Relaxed structures from a DFT study of the Si vacancy on Ni/Si-terminated δ-Ni2Si(101)

They can include metastable forms and reference structures, such as a clean host or a free molecule. Learned potentials proposed many of the starting structures, and made any amorphous part.

A slab (Ni76Si35), relaxed in r2SCAN with the first 48 atoms held:
111
Lattice="7.3951 -8.5699 0 7.3951 8.5699 0 0 0 24" pbc="T T F"
Ni 6.471 -5.901 6.5
Ni 2.773 2.669 6.5
Ni 6.471 2.669 6.5
Ni 10.168 2.669 6.5
Ni 4.622 -3.954 6.584
Ni 8.319 -3.954 6.584
Ni 4.622 4.616 6.584
Ni 8.319 4.616 6.584
Ni 2.773 0.09 6.927
Ni 6.471 0.09 6.927
Ni 10.168 0.09 6.927
Ni 13.866 0.09 6.927
Si 4.622 -1.643 7.201
Si 8.32 -1.643 7.201
Si 12.017 -1.643 7.201
Si 8.32 6.927 7.201
Si 6.471 -4.145 7.971
Si 10.168 -4.145 7.971
Si 6.471 4.425 7.971
Si 10.168 4.425 7.971
Ni 8.32 -5.878 8.246
Ni 4.622 2.692 8.246
Ni 8.32 2.692 8.246
Ni 12.017 2.692 8.246
Ni 2.773 -1.834 8.588
Ni 6.471 -1.834 8.588
Ni 10.168 -1.834 8.588
Ni 6.471 6.736 8.588
Ni 0.924 0.113 8.673
Ni 4.622 0.113 8.673
Ni 8.32 0.113 8.673
Ni 12.017 0.113 8.673
Si 6.471 -7.119 8.894
Si 2.773 1.451 8.894
Si 6.471 1.451 8.894
Si 10.168 1.451 8.894
Ni 4.622 -3.485 9.156
Ni 8.32 -3.485 9.156
Ni 4.622 5.085 9.156
Ni 8.32 5.085 9.156
Ni 6.471 -5.141 10.05
Ni 10.168 -5.141 10.05
Ni 6.471 3.429 10.05
Ni 10.168 3.429 10.05
Si 4.622 -1.507 10.312
Si 8.319 -1.507 10.312
Si 12.017 -1.507 10.312
Si 8.32 7.063 10.312
Ni 10.173 -0.155 10.489
Ni 13.859 -0.153 10.514
Ni 6.492 -0.148 10.491
Ni 8.364 -6.823 10.626
Ni 2.768 -0.124 10.639
Ni 4.551 1.751 10.63
Ni 8.338 1.77 10.564
Ni 12.017 1.782 10.583
Ni 2.805 -2.721 11.006
Ni 6.438 5.853 11.012
Ni 6.482 -2.692 11.067
Ni 10.154 -2.705 11.063
Si 8.311 -4.516 11.241
Si 4.609 -4.429 11.238
Si 4.626 4.042 11.238
Si 8.334 4.083 11.222
Si 6.5 1.62 11.919
Si 6.442 -7.012 11.998
Si 10.162 1.561 11.972
Ni 4.733 -0.232 12.231
Ni 8.362 -0.193 12.227
Ni 11.982 -0.199 12.238
Ni 0.868 -0.225 12.288
Si 2.788 1.325 12.533
Ni 10.174 -4.768 12.558
Ni 6.389 -4.657 12.606
Ni 10.184 3.932 12.63
Ni 6.53 3.952 12.621
Ni 8.362 5.797 12.688
Ni 11.95 -2.934 12.839
Ni 8.339 -2.925 12.862
Ni 4.603 -2.747 12.85
Ni 8.222 -6.221 13.078
Si 2.787 -1.293 13.08
Ni 4.742 2.309 13.122
Ni 8.343 2.313 13.088
Ni 11.977 2.259 13.111
Si 6.378 6.999 13.073
Si 6.508 -1.505 13.164
Si 10.157 -1.512 13.205
Ni 6.441 0.598 13.904
Ni 13.954 0.483 14.005
Ni 10.168 0.597 14.036
Ni 3.966 0.372 14.427
Si 4.6 -4.403 14.52
Ni 1.583 0.624 14.532
Si 8.321 -4.539 14.646
Ni 10.156 -3.252 14.624
Ni 6.528 -3.209 14.612
Ni 2.779 -3.033 14.611
Ni 8.305 -1.079 14.564
Ni 12.02 -1.11 14.569
Si 8.283 4.327 14.551
Ni 2.771 2.691 14.689
Si 4.588 4.013 14.653
Ni 6.305 5.392 14.657
Ni 8.075 7.025 14.708
Ni 6.366 -5.786 14.809
Ni 6.607 2.848 14.833
Ni 10.085 2.895 14.857
Si 12.087 1.128 15.103
Si 8.253 1.159 15.098
Si 2.667 -1.008 15.599

A slab (Ni76Si35), relaxed in r2SCAN with the first 48 atoms held:
111
Lattice="7.3951 -8.5699 0 7.3951 8.5699 0 0 0 24" pbc="T T F"
Ni 6.471 -5.901 6.5
Ni 2.773 2.669 6.5
Ni 6.471 2.669 6.5
Ni 10.168 2.669 6.5
Ni 4.622 -3.954 6.584
Ni 8.319 -3.954 6.584
Ni 4.622 4.616 6.584
Ni 8.319 4.616 6.584
Ni 2.773 0.09 6.927
Ni 6.471 0.09 6.927
Ni 10.168 0.09 6.927
Ni 13.866 0.09 6.927
Si 4.622 -1.643 7.201
Si 8.32 -1.643 7.201
Si 12.017 -1.643 7.201
Si 8.32 6.927 7.201
Si 6.471 -4.145 7.971
Si 10.168 -4.145 7.971
Si 6.471 4.425 7.971
Si 10.168 4.425 7.971
Ni 8.32 -5.878 8.246
Ni 4.622 2.692 8.246
Ni 8.32 2.692 8.246
Ni 12.017 2.692 8.246
Ni 2.773 -1.834 8.588
Ni 6.471 -1.834 8.588
Ni 10.168 -1.834 8.588
Ni 6.471 6.736 8.588
Ni 0.924 0.113 8.673
Ni 4.622 0.113 8.673
Ni 8.32 0.113 8.673
Ni 12.017 0.113 8.673
Si 6.471 -7.119 8.894
Si 2.773 1.451 8.894
Si 6.471 1.451 8.894
Si 10.168 1.451 8.894
Ni 4.622 -3.485 9.156
Ni 8.32 -3.485 9.156
Ni 4.622 5.085 9.156
Ni 8.32 5.085 9.156
Ni 6.471 -5.141 10.05
Ni 10.168 -5.141 10.05
Ni 6.471 3.429 10.05
Ni 10.168 3.429 10.05
Si 4.622 -1.507 10.312
Si 8.319 -1.507 10.312
Si 12.017 -1.507 10.312
Si 8.32 7.063 10.312
Ni 2.783 -0.151 10.495
Ni 6.469 -0.151 10.493
Ni 10.157 -0.164 10.536
Ni 8.262 -6.816 10.632
Ni 13.871 -0.114 10.61
Ni 12.072 1.75 10.634
Ni 4.624 1.773 10.576
Ni 8.321 1.774 10.57
Ni 6.444 5.816 10.937
Ni 2.799 -2.703 11.029
Ni 10.155 -2.747 10.986
Ni 6.478 -2.697 11.06
Si 4.612 -4.515 11.241
Si 8.326 -4.526 11.238
Si 4.64 4.117 11.221
Si 8.311 4.088 11.226
Si 2.789 1.567 11.97
Si 6.474 1.577 11.97
Si 10.154 1.609 11.967
Ni 0.991 -0.219 12.249
Ni 4.647 -0.208 12.234
Ni 8.248 -0.142 12.24
Ni 12.006 -0.217 12.272
Si 6.491 -7.203 12.488
Ni 6.459 -4.738 12.56
Ni 10.269 -4.629 12.606
Ni 6.442 3.929 12.618
Ni 10.114 3.977 12.631
Ni 8.213 5.815 12.662
Ni 4.67 -2.909 12.844
Ni 12.082 -2.698 12.774
Ni 8.284 -2.947 12.856
Si 10.045 -1.496 12.906
Ni 8.441 -6.17 13.102
Si 2.826 -1.555 13.11
Ni 4.647 2.24 13.102
Ni 8.307 2.341 13.08
Ni 11.918 2.337 13.121
Si 6.471 -1.5 13.205
Si 6.515 7.439 13.429
Ni 2.692 0.54 13.983
Ni 10.253 0.527 13.979
Ni 6.458 0.606 14.04
Ni 7.639 -7.939 14.46
Ni 8.358 -1.094 14.537
Ni 12.714 0.598 14.539
Si 4.668 4.131 14.468
Ni 6.468 -3.219 14.633
Ni 10.234 -3.085 14.565
Ni 4.599 -1.081 14.573
Si 8.351 4.428 14.612
Ni 6.41 5.527 14.581
Ni 8.519 7.042 14.648
Ni 6.538 -5.808 14.696
Si 4.661 -4.561 14.653
Si 8.367 -4.43 14.687
Ni 2.965 -3.15 14.702
Si 11.677 -1.32 14.763
Ni 2.877 2.848 14.824
Ni 9.994 2.87 14.823
Ni 6.606 2.913 14.861
Si 4.542 1.161 15.119
Si 8.382 1.158 15.063

A slab (Ni76Si35), relaxed in r2SCAN with the first 48 atoms held:
111
Lattice="7.3951 -8.5699 0 7.3951 8.5699 0 0 0 24" pbc="T T F"
Ni 6.471 -5.901 6.5
Ni 2.773 2.669 6.5
Ni 6.471 2.669 6.5
Ni 10.168 2.669 6.5
Ni 4.622 -3.954 6.584
Ni 8.319 -3.954 6.584
Ni 4.622 4.616 6.584
Ni 8.319 4.616 6.584
Ni 2.773 0.09 6.927
Ni 6.471 0.09 6.927
Ni 10.168 0.09 6.927
Ni 13.866 0.09 6.927
Si 4.622 -1.643 7.201
Si 8.32 -1.643 7.201
Si 12.017 -1.643 7.201
Si 8.32 6.927 7.201
Si 6.471 -4.145 7.971
Si 10.168 -4.145 7.971
Si 6.471 4.425 7.971
Si 10.168 4.425 7.971
Ni 8.32 -5.878 8.246
Ni 4.622 2.692 8.246
Ni 8.32 2.692 8.246
Ni 12.017 2.692 8.246
Ni 2.773 -1.834 8.588
Ni 6.471 -1.834 8.588
Ni 10.168 -1.834 8.588
Ni 6.471 6.736 8.588
Ni 0.924 0.113 8.673
Ni 4.622 0.113 8.673
Ni 8.32 0.113 8.673
Ni 12.017 0.113 8.673
Si 6.471 -7.119 8.894
Si 2.773 1.451 8.894
Si 6.471 1.451 8.894
Si 10.168 1.451 8.894
Ni 4.622 -3.485 9.156
Ni 8.32 -3.485 9.156
Ni 4.622 5.085 9.156
Ni 8.32 5.085 9.156
Ni 6.471 -5.141 10.05
Ni 10.168 -5.141 10.05
Ni 6.471 3.429 10.05
Ni 10.168 3.429 10.05
Si 4.622 -1.507 10.312
Si 8.319 -1.507 10.312
Si 12.017 -1.507 10.312
Si 8.32 7.063 10.312
Ni 6.482 -0.146 10.507
Ni 10.165 -0.149 10.499
Ni 13.866 -0.15 10.54
Ni 8.31 -6.807 10.593
Ni 2.773 -0.161 10.555
Ni 4.641 1.767 10.579
Ni 8.312 1.777 10.586
Ni 12.015 1.772 10.58
Ni 2.772 -2.751 10.984
Ni 6.466 5.861 11.035
Ni 6.481 -2.699 11.051
Ni 10.16 -2.691 11.058
Si 4.621 -4.495 11.232
Si 8.318 -4.483 11.248
Si 4.623 4.08 11.247
Si 8.319 4.118 11.24
Si 2.781 1.68 11.927
Si 6.465 -6.957 11.986
Si 6.467 1.577 12.012
Si 10.161 1.577 11.974
Ni 4.694 -0.158 12.24
Ni 8.329 -0.193 12.239
Ni 11.972 -0.168 12.239
Ni 0.92 -0.187 12.312
Ni 6.473 -4.676 12.625
Ni 10.17 -4.65 12.623
Ni 6.496 3.913 12.606
Ni 10.142 3.929 12.634
Ni 4.636 -2.878 12.791
Ni 11.992 -2.846 12.819
Ni 8.309 5.821 12.814
Ni 8.316 -2.871 12.853
Si 2.814 -1.451 12.901
Ni 8.327 2.28 13.104
Ni 11.983 2.321 13.105
Si 6.439 7.111 13.093
Ni 8.321 -6.305 13.151
Si 6.475 -1.485 13.151
Si 10.145 -1.477 13.182
Ni 4.642 2.312 13.156
Ni 2.974 0.64 13.879
Ni 6.329 0.585 14.021
Ni 10.14 0.615 14.036
Ni 13.873 0.586 13.957
Ni 4.505 -1.181 14.534
Si 8.307 4.206 14.518
Si 8.293 -4.474 14.649
Si 4.584 -4.346 14.626
Ni 10.143 -3.153 14.648
Ni 6.474 -3.148 14.634
Ni 2.714 -3.017 14.614
Ni 8.273 -1.058 14.575
Ni 12.007 -1.065 14.56
Si 4.602 4.13 14.606
Ni 6.403 5.441 14.585
Ni 6.375 -5.743 14.843
Ni 2.749 2.833 14.794
Ni 6.547 2.863 14.819
Ni 10.15 2.88 14.872
Si 8.215 1.174 15.114
Si 12.051 1.178 15.118
Ni 1.078 0.929 15.186
Si 2.331 -0.917 15.368

A slab (Ni76Si35), relaxed in r2SCAN with the first 48 atoms held:
111
Lattice="7.3951 -8.5699 0 7.3951 8.5699 0 0 0 24" pbc="T T F"
Ni 6.471 -5.901 6.5
Ni 2.773 2.669 6.5
Ni 6.471 2.669 6.5
Ni 10.168 2.669 6.5
Ni 4.622 -3.954 6.584
Ni 8.319 -3.954 6.584
Ni 4.622 4.616 6.584
Ni 8.319 4.616 6.584
Ni 2.773 0.09 6.927
Ni 6.471 0.09 6.927
Ni 10.168 0.09 6.927
Ni 13.866 0.09 6.927
Si 4.622 -1.643 7.201
Si 8.32 -1.643 7.201
Si 12.017 -1.643 7.201
Si 8.32 6.927 7.201
Si 6.471 -4.145 7.971
Si 10.168 -4.145 7.971
Si 6.471 4.425 7.971
Si 10.168 4.425 7.971
Ni 8.32 -5.878 8.246
Ni 4.622 2.692 8.246
Ni 8.32 2.692 8.246
Ni 12.017 2.692 8.246
Ni 2.773 -1.834 8.588
Ni 6.471 -1.834 8.588
Ni 10.168 -1.834 8.588
Ni 6.471 6.736 8.588
Ni 0.924 0.113 8.673
Ni 4.622 0.113 8.673
Ni 8.32 0.113 8.673
Ni 12.017 0.113 8.673
Si 6.471 -7.119 8.894
Si 2.773 1.451 8.894
Si 6.471 1.451 8.894
Si 10.168 1.451 8.894
Ni 4.622 -3.485 9.156
Ni 8.32 -3.485 9.156
Ni 4.622 5.085 9.156
Ni 8.32 5.085 9.156
Ni 6.471 -5.141 10.05
Ni 10.168 -5.141 10.05
Ni 6.471 3.429 10.05
Ni 10.168 3.429 10.05
Si 4.622 -1.507 10.312
Si 8.319 -1.507 10.312
Si 12.017 -1.507 10.312
Si 8.32 7.063 10.312
Ni 10.167 -0.152 10.507
Ni 6.485 -0.136 10.495
Ni 13.854 -0.148 10.507
Ni 8.335 -6.795 10.592
Ni 2.781 -0.163 10.562
Ni 4.607 1.782 10.633
Ni 8.301 1.776 10.597
Ni 12.015 1.773 10.586
Ni 2.771 -2.749 10.988
Ni 6.472 5.855 11.042
Ni 6.5 -2.685 11.069
Ni 10.148 -2.696 11.078
Si 4.617 -4.482 11.222
Si 4.625 4.112 11.215
Si 8.326 -4.493 11.261
Si 8.304 4.117 11.251
Si 6.466 -6.985 11.993
Si 6.441 1.541 12.047
Si 10.157 1.569 11.979
Si 2.783 1.527 12.091
Ni 4.697 -0.199 12.23
Ni 8.318 -0.217 12.245
Ni 12.007 -0.176 12.244
Ni 0.888 -0.149 12.223
Ni 6.422 -4.671 12.616
Ni 10.241 -4.713 12.611
Ni 6.437 3.851 12.616
Ni 10.145 3.907 12.612
Ni 4.635 -2.836 12.779
Ni 12.017 -2.83 12.806
Ni 8.326 5.837 12.803
Ni 8.322 -2.942 12.91
Si 2.814 -1.393 12.903
Ni 8.306 -6.225 13.084
Ni 8.318 2.264 13.11
Ni 11.989 2.285 13.115
Si 6.475 7.126 13.11
Si 6.478 -1.502 13.203
Si 10.151 -1.49 13.171
Ni 4.593 2.128 13.338
Ni 10.163 0.592 14.033
Ni 13.973 0.575 14.014
Ni 6.366 0.556 14.074
Ni 2.771 -3.038 14.546
Ni 4.426 -1.107 14.523
Ni 1.424 -0.711 14.516
Si 4.689 4.163 14.54
Si 8.354 4.226 14.508
Si 4.573 -4.363 14.565
Ni 6.478 -3.185 14.649
Ni 10.174 -3.158 14.637
Ni 8.306 -1.089 14.588
Ni 12.038 -1.075 14.561
Ni 6.479 5.468 14.583
Ni 6.362 -5.745 14.848
Si 8.308 -4.504 14.757
Si 3.216 0.722 14.783
Ni 2.857 2.928 14.871
Ni 6.612 2.872 14.854
Ni 10.145 2.858 14.867
Si 8.256 1.146 15.125
Si 12.081 1.147 15.112
Ni 8.419 -7.049 15.284

A slab (Ni76Si35), relaxed in r2SCAN with the first 48 atoms held:
111
Lattice="7.3951 -8.5699 0 7.3951 8.5699 0 0 0 24" pbc="T T F"
Ni 6.471 -5.901 6.5
Ni 2.773 2.669 6.5
Ni 6.471 2.669 6.5
Ni 10.168 2.669 6.5
Ni 4.622 -3.954 6.584
Ni 8.319 -3.954 6.584
Ni 4.622 4.616 6.584
Ni 8.319 4.616 6.584
Ni 2.773 0.09 6.927
Ni 6.471 0.09 6.927
Ni 10.168 0.09 6.927
Ni 13.866 0.09 6.927
Si 4.622 -1.643 7.201
Si 8.32 -1.643 7.201
Si 12.017 -1.643 7.201
Si 8.32 6.927 7.201
Si 6.471 -4.145 7.971
Si 10.168 -4.145 7.971
Si 6.471 4.425 7.971
Si 10.168 4.425 7.971
Ni 8.32 -5.878 8.246
Ni 4.622 2.692 8.246
Ni 8.32 2.692 8.246
Ni 12.017 2.692 8.246
Ni 2.773 -1.834 8.588
Ni 6.471 -1.834 8.588
Ni 10.168 -1.834 8.588
Ni 6.471 6.736 8.588
Ni 0.924 0.113 8.673
Ni 4.622 0.113 8.673
Ni 8.32 0.113 8.673
Ni 12.017 0.113 8.673
Si 6.471 -7.119 8.894
Si 2.773 1.451 8.894
Si 6.471 1.451 8.894
Si 10.168 1.451 8.894
Ni 4.622 -3.485 9.156
Ni 8.32 -3.485 9.156
Ni 4.622 5.085 9.156
Ni 8.32 5.085 9.156
Ni 6.471 -5.141 10.05
Ni 10.168 -5.141 10.05
Ni 6.471 3.429 10.05
Ni 10.168 3.429 10.05
Si 4.622 -1.507 10.312
Si 8.319 -1.507 10.312
Si 12.017 -1.507 10.312
Si 8.32 7.063 10.312
Ni 2.775 -0.152 10.521
Ni 6.472 -0.153 10.502
Ni 10.167 -0.153 10.502
Ni 13.865 -0.152 10.521
Ni 8.32 -6.806 10.595
Ni 4.619 1.773 10.586
Ni 8.32 1.778 10.582
Ni 12.02 1.773 10.586
Ni 2.772 -2.704 11.05
Ni 6.473 5.866 11.049
Ni 6.486 -2.694 11.074
Ni 10.154 -2.694 11.074
Si 4.617 -4.473 11.233
Si 4.627 4.097 11.233
Si 8.32 4.128 11.238
Si 8.32 -4.494 11.257
Si 6.466 -6.993 11.997
Si 2.778 1.577 11.997
Si 6.475 1.571 11.971
Si 10.164 1.571 11.971
Ni 4.635 -0.181 12.244
Ni 8.32 -0.208 12.237
Ni 12.004 -0.181 12.244
Ni 0.925 -0.224 12.27
Ni 6.444 -4.685 12.62
Ni 10.196 -4.685 12.62
Ni 6.502 3.896 12.613
Ni 10.137 3.896 12.613
Ni 4.626 -2.852 12.823
Ni 12.014 -2.852 12.822
Ni 8.32 5.789 12.848
Ni 8.32 -2.936 12.903
Ni 8.32 -6.297 13.103
Si 2.77 -1.46 13.126
Ni 4.655 2.3 13.11
Ni 8.32 2.256 13.114
Ni 11.985 2.3 13.11
Si 6.474 7.11 13.125
Si 6.487 -1.514 13.179
Si 10.153 -1.513 13.178
Ni 2.663 0.593 13.996
Ni 6.455 0.576 14.01
Ni 10.184 0.576 14.009
Ni 13.977 0.593 13.996
Si 8.32 4.137 14.548
Si 4.593 -4.356 14.618
Ni 2.771 -3.148 14.591
Ni 4.59 -1.093 14.563
Ni 8.32 -1.063 14.581
Ni 12.05 -1.094 14.564
Si 4.652 4.215 14.616
Ni 6.474 5.422 14.591
Si 8.32 -4.572 14.749
Ni 6.514 -3.185 14.655
Ni 10.126 -3.184 14.655
Ni 6.31 -5.728 14.859
Ni 2.936 2.843 14.86
Ni 6.47 2.814 14.886
Ni 10.17 2.814 14.886
Si 4.546 1.128 15.104
Si 12.094 1.128 15.104
Si 8.32 1.189 15.136
Ni 8.32 -6.856 15.386
